Relaxed surfaces of OsAsSe (P21/c)

Miller indices refer to the conventional cell with roughly a = 6.1 Å, b = 6.1 Å, c = 6.2 Å, beta = 112.5°. A slab's termination, or an adsorbate's site, needn't be the most stable one. Unless it was free, the lattice is the bulk crystal's, which may come from another functional.

A (100) slab (8 As, 8 Os and 8 Se atoms), relaxed in r2SCAN+rVV10:
24
Lattice="6.0946 0 0 0 6.2036 0 0 0 23.9335" pbc="T T F"
Se 0.749 3.098 7.22
Se 2.298 6.2 7.22
Os 0.059 0.848 7.942
Os 2.988 3.949 7.942
As 3.906 1.704 8.204
As 5.236 4.806 8.204
As 0.852 1.451 10.052
As 2.195 4.553 10.052
Os 3.048 2.335 10.408
Os 0 5.437 10.408
Se 3.785 0.01 11.084
Se 5.357 3.112 11.084
Se 2.309 2.317 12.849
Se 0.738 5.419 12.849
Os 0 3.094 13.525
Os 3.047 6.196 13.525
As 5.243 0.876 13.882
As 3.899 3.977 13.882
As 2.189 0.623 15.729
As 0.858 3.724 15.729
Os 6.035 1.479 15.992
Os 3.107 4.581 15.992
Se 3.796 2.331 16.714
Se 5.346 5.432 16.714
